Relaxed point defects in CuTe2K3 (R-3c)

Each is one defect in a periodic cell, named by the atoms that it adds and removes. Nearby atoms may have rearranged, and its site needn't be the most stable one. Unless it was free, the lattice is the bulk crystal's, which may come from another functional.

Ni in place of one Cu atom (Cu7K24NiTe16, charge +1, atomic moments summing to 1.7 μB), relaxed in r2SCAN:
48
Lattice="0 10.9317 6.3051 9.4671 -5.4658 6.3051 9.4671 5.4658 -6.3051" pbc="T T T"
Ni 9.461 5.462 -6.302
Te 9.467 5.462 -3.915
K 8.089 3.069 -1.5
K 12.219 5.47 -1.507
K 8.074 7.844 -1.497
Te 4.714 2.726 -0.744
Te 14.207 2.727 -0.743
Te 9.476 10.933 -0.74
Te 9.465 5.462 0.736
K 6.09 0.378 1.584
K 15.468 0.393 1.581
K 11.489 2.726 1.589
K 2.059 2.799 1.572
K 6.078 5.091 1.579
K 15.558 5.084 1.591
K 10.837 8.581 1.583
K 6.746 10.927 1.583
K 10.863 13.198 1.576
Te 9.47 -0.011 2.409
Te 4.725 8.204 2.413
Te 14.218 8.205 2.406
Cu 0.004 5.454 3.142
Cu 9.466 5.468 3.162
Te 4.713 2.723 3.872
Te 14.212 2.726 3.876
Te 9.468 10.948 3.876
K 8.069 -2.264 4.715
K 12.189 0.008 4.716
K 8.094 2.352 4.719
K 3.379 5.843 4.706
K 12.851 5.836 4.719
K 16.869 8.12 4.719
K 7.45 8.21 4.712
K 3.461 10.536 4.712
K 12.842 10.552 4.711
Te 9.464 5.47 5.587
Cu 4.728 2.73 6.291
Cu 14.204 2.734 6.296
Cu 9.475 10.936 6.294
Te 9.461 -0.01 7.026
Te 4.725 8.208 7.023
Te 14.215 8.202 7.021
K 10.857 3.082 7.807
K 6.709 5.466 7.815
K 10.846 7.859 7.813
Cu 4.731 8.205 9.444
Cu 14.199 8.194 9.443
Te 9.464 5.467 10.226

Ni in place of one Cu atom (Cu15K48NiTe32, charge -1), relaxed in r2SCAN:
96
Lattice="-9.4671 5.4658 12.6102 -9.4671 -5.4658 -12.6102 0 -10.9317 12.6102" pbc="T T T"
Te -9.47 -5.469 -10.185
Cu -4.735 -2.733 -6.306
Te -9.468 -5.466 -5.543
K -7.468 -8.22 -4.741
K -12.853 -5.82 -4.742
K -8.082 -2.358 -4.742
Te -9.478 -10.96 -3.878
Te -14.221 -2.71 -3.878
Te -4.704 -2.727 -3.879
Cu -9.468 -5.466 -3.128
K -10.824 -8.591 -1.583
K -6.083 -5.078 -1.583
K -11.496 -2.729 -1.583
Te -9.467 -5.466 -0.707
Cu -4.734 -8.199 0.001
Cu -9.468 0 0.001
Ni -0.002 -0.001 0.003
Te -9.46 -10.894 0.748
Te -14.173 -2.76 0.748
Te -4.772 -2.745 0.748
K -7.533 -13.792 1.428
K -17.643 -2.984 1.433
K -3.23 0.373 1.432
K -12.828 -11.337 1.574
K -8.095 -7.813 1.583
K -12.186 -5.482 1.583
K -2.703 -5.44 1.574
K -8.122 -3.104 1.583
K -12.873 0.379 1.574
Te -14.202 -8.218 2.424
Te -4.718 -8.19 2.424
Te -9.484 0.009 2.424
Cu -9.459 -10.926 3.169
Cu -14.2 -2.744 3.169
Cu -4.744 -2.729 3.169
Te -9.468 -5.466 3.885
K -10.791 -14.077 4.691
K -6.1 -10.563 4.715
K -11.482 -8.21 4.724
K -15.565 -5.835 4.715
K -6.085 -5.838 4.723
K -10.837 -2.35 4.724
K -1.35 -2.309 4.693
K -16.264 -0.016 4.691
K -6.738 -0.001 4.715
Te -9.472 -10.929 5.594
Te -14.197 -2.731 5.594
Te -4.735 -2.738 5.594
Cu -9.468 -5.466 6.306
Cu 0 -5.466 6.305
Cu -4.734 2.733 6.305
Te -14.202 -8.195 7.017
Te -4.738 -8.201 7.017
Te -9.464 -0.002 7.017
K -12.197 -10.931 7.896
K -2.672 -10.915 7.923
K -17.585 -8.625 7.921
K -8.098 -8.582 7.888
K -12.852 -5.095 7.888
K -3.371 -5.097 7.896
K -7.455 -2.722 7.888
K -12.836 -0.37 7.896
K -8.146 3.144 7.923
Te -9.469 -5.467 8.728
Cu -14.192 -8.203 9.442
Cu -4.735 -8.188 9.442
Cu -9.476 -0.006 9.442
Te -9.452 -10.942 10.188
Te -14.217 -2.742 10.187
Te -4.733 -2.715 10.188
K -6.063 -11.312 11.037
K -10.814 -7.828 11.029
K -16.232 -5.491 11.038
K -6.75 -5.45 11.029
K -10.841 -3.12 11.029
K -6.108 0.404 11.038
K -15.704 -11.306 11.178
K -1.295 -7.947 11.177
K -11.405 2.856 11.181
Te -14.164 -8.188 11.863
Te -4.763 -8.172 11.863
Te -9.476 -0.039 11.864
Cu -4.734 -2.733 12.611
Te -9.468 -5.466 13.319
K -7.44 -8.204 14.194
K -12.853 -5.854 14.194
K -8.111 -2.342 14.194
Cu -9.468 -5.466 15.739
Te -14.235 -8.205 16.488
Te -4.715 -8.222 16.489
Te -9.457 0.027 16.489
K -10.856 -8.574 17.353
K -6.084 -5.112 17.353
K -11.467 -2.713 17.352
Te -9.468 -5.466 18.155
Te -9.467 -5.465 22.801

Ni in place of one Cu atom (Cu15K48NiTe32, atomic moments summing to 1 μB), relaxed in r2SCAN:
96
Lattice="-9.4671 5.4658 12.6102 -9.4671 -5.4658 -12.6102 0 -10.9317 12.6102" pbc="T T T"
Te -9.472 -5.474 -10.193
Cu -4.734 -2.734 -6.306
Te -9.468 -5.466 -5.582
K -7.457 -8.204 -4.729
K -12.844 -5.838 -4.729
K -8.099 -2.355 -4.73
Te -9.47 -10.937 -3.882
Te -14.209 -2.725 -3.881
Te -4.721 -2.73 -3.881
Cu -9.467 -5.466 -3.158
K -10.826 -8.58 -1.579
K -6.088 -5.086 -1.579
K -11.483 -2.731 -1.579
Te -9.466 -5.465 -0.735
Cu -4.733 -8.199 -0.002
Cu -9.467 0 -0.001
Te -9.466 -10.922 0.733
Te -14.198 -2.736 0.732
Te -4.739 -2.732 0.732
K -7.466 -13.671 1.54
K -17.586 -3.118 1.55
K -3.38 0.383 1.549
K -12.842 -11.309 1.577
K -8.105 -7.817 1.574
K -12.183 -5.472 1.574
K -2.717 -5.467 1.575
K -8.111 -3.11 1.575
K -12.839 0.38 1.577
Te -14.201 -8.203 2.422
Te -4.731 -8.199 2.421
Te -9.47 0.001 2.422
Cu -9.466 -10.933 3.156
Cu -14.203 -2.733 3.155
Cu -4.733 -2.73 3.155
Te -9.467 -5.466 3.878
K -10.818 -14.036 4.727
K -6.096 -10.555 4.723
K -11.48 -8.202 4.726
K -15.56 -5.844 4.725
K -6.092 -5.842 4.725
K -10.828 -2.355 4.727
K -1.363 -2.362 4.729
K -16.219 -0.008 4.724
K -6.749 -0.002 4.726
Te -9.468 -10.934 5.58
Te -14.204 -2.732 5.578
Te -4.732 -2.731 5.579
Cu -9.467 -5.466 6.302
Cu 0 -5.465 6.305
Cu -4.733 2.732 6.305
Te -14.2 -8.199 7.029
Te -4.734 -8.199 7.03
Te -9.467 -0.001 7.029
K -12.185 -10.931 7.883
K -2.722 -10.927 7.874
K -17.573 -8.569 7.871
K -8.108 -8.579 7.879
K -12.843 -5.088 7.88
K -3.374 -5.087 7.882
K -7.452 -2.732 7.88
K -12.84 -0.379 7.883
K -8.115 3.102 7.874
Te -9.468 -5.467 8.725
Cu -14.202 -8.201 9.452
Cu -4.731 -8.2 9.453
Cu -9.467 0.001 9.452
Te -9.464 -10.935 10.185
Te -14.204 -2.735 10.184
Te -4.732 -2.73 10.185
K -6.094 -11.313 11.029
K -10.821 -7.823 11.031
K -16.218 -5.467 11.032
K -6.753 -5.458 11.032
K -10.832 -3.118 11.032
K -6.092 0.377 11.031
K -15.566 -11.313 11.057
K -1.349 -7.821 11.057
K -11.466 2.738 11.063
Te -14.195 -8.2 11.875
Te -4.738 -8.194 11.876
Te -9.466 -0.013 11.876
Ni -0.006 -10.934 12.6
Cu -4.734 -2.733 12.608
Te -9.469 -5.467 13.338
K -7.453 -8.2 14.188
K -12.845 -5.848 14.188
K -8.108 -2.355 14.189
Cu -9.467 -5.467 15.761
Te -14.214 -8.204 16.49
Te -4.726 -8.206 16.491
Te -9.465 0.005 16.491
K -10.836 -8.58 17.338
K -6.091 -5.092 17.337
K -11.48 -2.729 17.337
Te -9.47 -5.468 18.184
Te -9.47 -5.462 22.783
